K4NaAt5 (R-3m)

The starting structure is a guess, made by putting other elements into another crystal's structure, with its cell estimated from like compounds, by learned potentials and a fit to DFT's volumes.

Method
Our DFT code relaxed the cell in HSE06, with our DFT code's soft PAW datasets, plane waves to 620 eV, Gaussian smearing of 0.02 eV. A copy was also relaxed with r2SCAN (our DFT code).

Computing times, on virtual CPUs of a shared AMD EPYC server
Method | k-points | One run
HSE06 (our DFT code) | 5×5×5 | 84 s on 16 CPUs
HSE06 (VASP) | 3×3×3 | not given
r2SCAN (our DFT code) | 5×5×5 | 86 s on 2 CPUs
r2SCAN+rVV10 (our DFT code) | 5×5×5 | 42 s on 2 CPUs
mBEEF (VASP) | 5×5×5 | not given
HSEsol (VASP) | 3×3×3 | not given
One run is the wall time to compute the 10-atom cell from scratch, at fixed geometry with those k-points, plus any analysis of its bands, orbitals and charges, which differs between methods. Semilocal runs correct the energies, forces and stresses of HSE06 (VASP) and HSEsol (VASP) for a coarse k-mesh, and a single run's time leaves them out.

Spin-orbit coupling splits the 6p bands of At by 2 eV or more, so the gaps, masses and densities of states of a method without it are rough.

Properties
Property | Method and value
Band gap (eV) | HSE06 gives 3.69, r2SCAN gives 3.47
Formation energy (eV/atom) | HSE06 gives −1.671, r2SCAN gives −1.679
Volume per atom (Å³) | HSE06 gives 46.62, r2SCAN gives 45.79

In HSE06 the gap is direct; the valence edge is mainly At p; the conduction edge is mainly At s and K s.

Stability
At 0 K, PBEsol in our DFT code finds no imaginary vibration at the zone centre.

Structure
The crystal is trigonal (R-3m). Its primitive cell in JSON:
{"lattice_angstrom": [[2.5383, 4.3965, 0.0], [2.5383, -4.3965, 0.0], [2.5383, -1.4655, -20.8862]], "species": ["Na", "K", "K", "K", "K", "At", "At", "At", "At", "At"], "fractional": [[0.0, 0.0, 0.0], [0.2012, 0.4023, 0.3965], [0.7988, 0.5977, 0.6035], [0.3965, 0.7931, 0.8104], [0.6035, 0.2069, 0.1896], [0.5, 0.0, 0.5], [0.0977, 0.1954, 0.7069], [0.9023, 0.8046, 0.2931], [0.3048, 0.6097, 0.0855], [0.6952, 0.3903, 0.9145]]}